Relaxed structures: P4/nmm PrSF(001) on Fd-3m Si(110)

4 cells of PrSF(001) on 3 of Si(110), with [100] along [1-10]; the film is strained by +2.5% and −3.3% in the plane and +0.5% along its normal. The learned potential PET-MAD placed the film on the substrate, for up to three pairs of terminations. DFT then relaxed up to 6 Å on each side of the interface, with the rest of the substrate held and the rest of the film rigid, and the same atoms of each slab alone.

The interface (24 F, 6 H, 24 Pr, 24 S and 72 Si atoms), relaxed in r2SCAN+rVV10:
150
Lattice="3.8403 0 0 0 16.293 0 0 0 57.6" pbc="T T F"
H 0.008 2.223 6.99
H 1.932 4.58 6.99
H 0.008 7.654 6.99
H 1.932 10.011 6.99
H 0.008 13.085 6.99
H 1.932 15.443 6.99
Si 1.927 0.02 8.206
Si 0.008 1.355 8.207
Si 1.927 5.451 8.206
Si 0.008 6.786 8.207
Si 1.927 10.882 8.206
Si 0.008 12.217 8.207
Si 0.006 2.723 10.106
Si 1.927 4.077 10.105
Si 0.006 8.154 10.106
Si 1.927 9.508 10.105
Si 0.006 13.585 10.106
Si 1.927 14.939 10.105
Si 1.922 0.004 12.02
Si 0.004 1.359 12.019
Si 1.922 5.435 12.02
Si 0.004 6.79 12.019
Si 1.922 10.866 12.02
Si 0.004 12.221 12.019
Si 0 2.716 13.933
Si 1.92 4.073 13.933
Si 0 8.146 13.933
Si 1.92 9.504 13.933
Si 0 13.578 13.933
Si 1.92 14.935 13.933
Si 1.92 0 15.853
Si 0 1.358 15.853
Si 1.92 5.431 15.853
Si 0 6.789 15.853
Si 1.92 10.862 15.853
Si 0 12.22 15.853
Si 0 2.716 17.773
Si 1.92 4.073 17.773
Si 0 8.146 17.773
Si 1.92 9.504 17.773
Si 0 13.578 17.773
Si 1.92 14.935 17.773
Si 1.92 0 19.694
Si 0 1.358 19.694
Si 1.92 5.431 19.694
Si 0 6.789 19.694
Si 1.92 10.862 19.694
Si 0 12.22 19.694
Si 0 2.716 21.614
Si 1.92 4.073 21.614
Si 0 8.146 21.614
Si 1.92 9.504 21.614
Si 0 13.578 21.614
Si 1.92 14.935 21.614
Si 1.92 0 23.534
Si 0 1.358 23.534
Si 1.92 5.431 23.534
Si 0 6.789 23.534
Si 1.92 10.862 23.534
Si 0 12.22 23.534
Si 3.839 2.747 25.395
Si 1.919 4.049 25.383
Si 1.919 14.869 25.427
Si 3.838 8.194 25.464
Si 1.918 9.571 25.536
Si 3.839 13.493 25.555
Si 1.918 0.089 27.181
Si 3.838 6.664 27.243
Si 3.838 1.384 27.268
Si 1.917 5.36 27.285
Si 1.916 10.803 27.609
Si 3.836 12.219 27.649
Si 3.837 2.828 29.104
Si 3.837 7.85 29.219
Si 3.838 14.099 29.191
Si 1.917 4.146 29.256
Si 1.917 9.166 29.343
Si 1.917 15.435 29.259
S 3.837 6.615 31.153
S 3.837 2.126 31.27
S 3.837 14.152 31.502
S 3.837 10.545 31.568
Pr 1.916 4.369 32.239
Pr 1.916 0.104 32.264
Pr 1.916 8.525 32.374
Pr 1.916 12.336 32.606
F 3.836 4.366 33.724
F 3.836 0.199 33.794
F 1.916 2.279 33.816
F 1.916 6.343 33.809
F 3.836 8.354 33.934
F 1.916 14.491 33.946
F 1.916 10.376 34.073
F 3.836 12.45 34.096
Pr 3.836 2.259 35.517
Pr 3.836 6.34 35.534
Pr 3.836 10.382 35.635
Pr 3.836 14.49 35.605
S 1.916 0.221 36.388
S 1.916 4.294 36.388
S 1.916 8.367 36.388
S 1.916 12.44 36.388
S 3.837 2.257 38.46
S 3.837 6.331 38.46
S 3.837 10.404 38.46
S 3.837 14.477 38.46
Pr 1.917 0.221 39.314
Pr 1.917 4.294 39.314
Pr 1.917 8.367 39.314
Pr 1.917 12.44 39.314
F 3.837 0.22 40.901
F 1.916 2.257 40.911
F 3.837 4.294 40.901
F 1.916 6.331 40.911
F 3.837 8.367 40.901
F 1.916 10.404 40.911
F 3.837 12.44 40.901
F 1.916 14.477 40.911
Pr 3.836 2.257 42.498
Pr 3.836 6.33 42.498
Pr 3.836 10.403 42.498
Pr 3.836 14.477 42.498
S 1.916 0.221 43.352
S 1.916 4.294 43.352
S 1.916 8.367 43.352
S 1.916 12.44 43.352
S 3.837 2.257 45.424
S 3.837 6.331 45.424
S 3.837 10.404 45.424
S 3.837 14.477 45.424
Pr 1.916 0.219 46.296
Pr 1.916 4.292 46.296
Pr 1.916 8.365 46.296
Pr 1.916 12.438 46.296
F 0.003 0.217 47.918
F 0.003 4.29 47.918
F 0.003 8.363 47.918
F 0.003 12.436 47.918
F 1.924 2.253 47.952
F 1.924 6.326 47.952
F 1.924 10.399 47.952
F 1.924 14.472 47.952
Pr 0.006 2.249 49.589
Pr 0.006 6.322 49.589
Pr 0.006 10.395 49.589
Pr 0.006 14.469 49.589
S 1.926 0.217 50.521
S 1.926 4.29 50.521
S 1.926 8.364 50.521
S 1.926 12.437 50.521

The strained slab of P4/nmm PrSF(001) alone (24 F, 24 Pr and 24 S atoms), relaxed in r2SCAN+rVV10:
72
Lattice="3.8403 0 0 0 16.293 0 0 0 33.6" pbc="T T F"
S 3.833 2.24 7.295
S 3.833 6.313 7.295
S 3.833 10.386 7.295
S 3.833 14.46 7.295
Pr 1.913 0.203 8.232
Pr 1.913 4.277 8.232
Pr 1.913 8.35 8.232
Pr 1.913 12.423 8.232
F 3.833 0.204 9.813
F 3.833 4.277 9.813
F 3.833 8.351 9.813
F 3.833 12.424 9.813
F 1.914 2.24 9.853
F 1.914 6.313 9.853
F 1.914 10.386 9.853
F 1.914 14.46 9.853
Pr 3.834 2.241 11.425
Pr 3.834 6.314 11.425
Pr 3.834 10.388 11.425
Pr 3.834 14.461 11.425
S 1.914 0.205 12.282
S 1.914 4.278 12.282
S 1.914 8.351 12.282
S 1.914 12.425 12.282
S 3.835 2.242 14.354
S 3.835 6.315 14.354
S 3.835 10.388 14.354
S 3.835 14.461 14.354
Pr 1.914 0.205 15.208
Pr 1.914 4.278 15.208
Pr 1.914 8.351 15.208
Pr 1.914 12.425 15.208
F 3.834 0.205 16.795
F 1.914 2.242 16.805
F 3.834 4.278 16.795
F 1.914 6.315 16.805
F 3.834 8.351 16.795
F 1.914 10.388 16.805
F 3.834 12.425 16.795
F 1.914 14.462 16.805
Pr 3.834 2.241 18.392
Pr 3.834 6.315 18.392
Pr 3.834 10.388 18.392
Pr 3.834 14.461 18.392
S 1.914 0.205 19.246
S 1.914 4.278 19.246
S 1.914 8.351 19.246
S 1.914 12.425 19.246
S 3.835 2.242 21.318
S 3.835 6.315 21.318
S 3.835 10.388 21.318
S 3.835 14.461 21.318
Pr 1.913 0.203 22.19
Pr 1.913 4.276 22.19
Pr 1.913 8.35 22.19
Pr 1.913 12.423 22.19
F 0 0.201 23.812
F 1.921 2.237 23.846
F 0 4.274 23.812
F 1.921 6.31 23.846
F 0 8.348 23.812
F 1.921 10.384 23.846
F 0 12.421 23.812
F 1.921 14.457 23.846
Pr 0.003 2.233 25.483
Pr 0.003 6.307 25.483
Pr 0.003 10.38 25.483
Pr 0.003 14.453 25.483
S 1.923 0.202 26.415
S 1.923 4.275 26.415
S 1.923 8.348 26.415
S 1.923 12.421 26.415
